Relaxed structures from a DFT study of the gas-phase reaction CoCp(CO) + Si(OH)(CH3)(OSiH3)2 → CoH(OSi(CH3)(OSiH3)2)Cp(CO); second reactant: a molecular model of a silanol beside a methyl, surface modeled: a low-k organosilicate

They can include metastable forms and fragments. Learned potentials proposed many of the starting structures.

A free molecule (7 C, 1 Co, 15 H, 4 O and 3 Si atoms, singlet), relaxed in ωB97X-D3(BJ):
30
pbc="F F F"
Co 0.871 -1.162 0.025
C -3.443 0.498 -0.505
H -3.869 1.435 -0.896
H -3.806 0.356 0.525
H -3.819 -0.336 -1.117
Si -1.592 0.55 -0.543
O -0.968 -0.794 0.053
O -1.095 0.826 -2.097
Si -0.278 2.078 -2.761
H -1.021 3.357 -2.617
H -0.09 1.786 -4.205
H 1.064 2.232 -2.134
O -1.086 1.908 0.267
Si -0.42 2.238 1.714
H -0.727 3.646 2.074
H 1.06 2.075 1.683
H -0.956 1.345 2.778
C 1.663 -3.014 0.719
H 1.602 -3.962 0.185
C 0.735 -2.522 1.651
H -0.205 -2.995 1.934
C 1.165 -1.218 2.073
H 0.633 -0.567 2.764
C 2.394 -0.927 1.422
H 2.973 -0.01 1.525
C 2.68 -2.005 0.536
H 3.542 -2.078 -0.125
C 0.889 -1.404 -1.741
O 0.93 -1.539 -2.865
H 1.174 0.203 -0.321

The reactants' complex (7 C, 1 Co, 15 H, 4 O and 3 Si atoms, triplet), relaxed in ωB97X-D3(BJ):
30
pbc="F F F"
Co 1.342 0.866 0.655
C 2.45 -0.81 1.638
H 2.221 -1.163 2.644
C 1.838 -1.268 0.428
H 1.105 -2.072 0.345
C 2.457 -0.572 -0.654
H 2.221 -0.687 -1.712
C 3.433 0.306 -0.119
H 4.072 0.979 -0.692
C 3.43 0.155 1.3
H 4.065 0.694 2.003
C 1.546 2.66 0.962
O 1.842 3.745 1.177
C -0.861 -1.537 -2.252
H -0.763 -1.144 -3.276
H 0.109 -1.952 -1.944
H -1.599 -2.354 -2.265
Si -1.404 -0.211 -1.103
O -0.287 1.011 -1.028
H -0.58 1.901 -1.246
O -1.598 -0.788 0.411
Si -1.06 -0.384 1.907
H -2.233 0.025 2.721
H -0.387 -1.532 2.547
H -0.154 0.815 1.866
O -2.816 0.449 -1.588
Si -4.27 0.663 -0.843
H -4.081 1.389 0.44
H -5.127 1.465 -1.748
H -4.91 -0.649 -0.574
